Relaxed structures from a DFT study of Si on Hf's site next to interstitial H in HfO2 (P21/c)

They can include metastable forms, forms that only their symmetry keeps from distorting, and reference structures, such as a clean host or a free molecule. Many lattices were held, and may come from another functional. Learned potentials proposed many of the starting structures, and made any amorphous part.

A supercell with the defect (1 H, 47 Hf, 96 O and 1 Si atoms, net moment 1 μB), relaxed in HSE06:
145
Lattice="-4.2489 10.3633 -5.2169 4.2489 10.3633 5.2169 11.0918 -5.1816 -5.2374" pbc="T T T"
Hf 7.726 5.396 -8.947
O 6.18 6.514 -7.972
O 6.668 3.838 -7.724
O 6.641 9.029 -7.733
O 8.503 0.911 -7.089
O 3.374 6.049 -7.035
O 8.49 6.054 -7.048
O 8.481 11.24 -7.048
Hf 5.099 4.955 -6.774
Hf 5.081 10.151 -6.756
Hf 7.305 2.374 -6.317
Hf 2.204 7.544 -6.311
Hf 7.327 7.567 -6.326
O 8.996 -1.689 -6.027
O 3.92 3.458 -6.027
O 9.022 3.468 -6.035
O -1.111 8.486 -6.032
O 3.905 8.645 -6.031
O 9.034 8.665 -6.036
O 10.835 -3.857 -5.374
O 10.835 1.253 -5.353
O 5.748 6.443 -5.362
O 10.855 6.427 -5.354
O 5.738 1.255 -5.326
O 0.644 6.421 -5.321
O 10.836 11.546 -5.254
O 0.632 11.617 -5.342
O 5.723 11.625 -5.343
O 6.223 3.927 -5.118
O 1.107 9.119 -5.091
O 6.22 9.114 -5.124
O 8.049 1.709 -4.436
O 2.933 6.91 -4.417
O 8.053 6.899 -4.446
O -2.175 12.068 -4.436
O 2.933 12.102 -4.423
O 8.043 12.083 -4.434
Hf 9.769 -2.369 -4.158
Hf 4.668 2.808 -4.15
Hf 9.765 2.803 -4.152
Hf 4.661 7.99 -4.153
Hf 9.758 7.993 -4.169
Hf 9.818 13.157 -4.2
Hf -0.48 13.176 -4.131
Hf 4.648 13.188 -4.141
Hf -0.342 8.02 -4.05
Hf 6.875 0.211 -3.701
Hf 11.984 0.201 -3.701
Hf 1.777 5.385 -3.693
Hf 6.878 5.404 -3.717
Hf 11.986 5.391 -3.71
Hf 11.929 10.542 -3.697
Hf 1.782 10.608 -3.69
Hf 6.879 10.589 -3.714
Hf 6.899 15.754 -3.709
O 8.582 -0.872 -3.416
O 3.488 4.311 -3.428
O 8.584 4.305 -3.424
O -1.619 9.467 -3.431
O 3.485 9.5 -3.426
O 8.588 9.485 -3.411
O 3.47 14.683 -3.378
O 8.594 14.662 -3.422
O 5.313 6.51 -2.755
O 5.286 1.313 -2.72
O 10.413 1.33 -2.736
O 0.214 6.526 -2.71
O 10.415 6.526 -2.74
O 0.198 11.698 -2.726
O 5.312 11.702 -2.736
O 10.414 11.699 -2.699
O 5.311 16.866 -2.722
O 5.779 -1.344 -2.497
O 5.789 3.834 -2.51
O 10.886 3.846 -2.511
O 0.669 3.857 -2.504
O 0.697 9.041 -2.48
O 5.785 9.022 -2.512
O 10.9 9.042 -2.512
O 0.682 14.208 -2.494
O 5.804 14.202 -2.503
O 2.486 0.818 -1.795
O 7.607 0.877 -1.818
O 2.505 6.041 -1.812
O 7.618 6.061 -1.83
O 12.713 6.065 -1.82
O 2.514 11.239 -1.813
O 7.61 11.221 -1.811
O 2.503 16.398 -1.74
Hf 4.229 -0.203 -1.548
Hf -0.906 4.963 -1.53
Hf 4.224 4.961 -1.543
Hf 9.331 4.97 -1.544
Hf 4.226 10.141 -1.536
Hf -0.902 10.154 -1.521
Hf 9.325 10.15 -1.53
Hf 4.28 15.283 -1.524
Hf -0.849 15.398 -1.523
Hf 1.324 2.373 -1.095
Hf 6.439 2.379 -1.088
Hf 11.547 2.367 -1.095
Hf 1.327 7.544 -1.069
Hf 6.443 7.559 -1.1
Hf 11.54 7.562 -1.094
Hf 1.325 12.741 -1.083
Hf 6.457 12.729 -1.097
O 3.054 3.447 -0.822
O 8.145 3.48 -0.799
O 13.239 3.464 -0.824
O 3.042 8.633 -0.817
O 8.156 8.642 -0.797
O 3.059 13.82 -0.803
Si 1.986 17.645 -0.818
O 4.89 6.443 -0.171
O 9.985 6.442 -0.125
O 4.889 11.62 -0.131
O 0.239 3.931 0.105
O 5.342 3.937 0.109
O 10.457 3.933 0.104
O 0.236 9.1 0.114
O 5.351 9.109 0.099
O 10.459 9.107 0.106
O 0.268 14.247 0.12
O 5.37 14.276 0.102
O 0.137 19.591 0.145
O 2.044 6.891 0.784
O 7.174 6.896 0.81
O 12.299 6.903 0.781
O 2.078 12.069 0.798
O 7.196 12.088 0.796
O 2.168 17.206 0.759
Hf 3.76 7.953 1.062
Hf 8.893 7.974 1.078
Hf 3.778 13.169 1.081
Hf 5.961 5.406 1.505
Hf 6.017 10.599 1.488
O 2.583 4.279 1.807
O 2.586 9.475 1.814
O 7.715 9.482 1.812
O 2.602 14.666 1.807
O 4.358 6.419 2.345
O 4.457 11.705 2.479
O 4.84 9.099 2.634
H 5.235 8.448 3.288
Hf 3.314 10.156 3.731
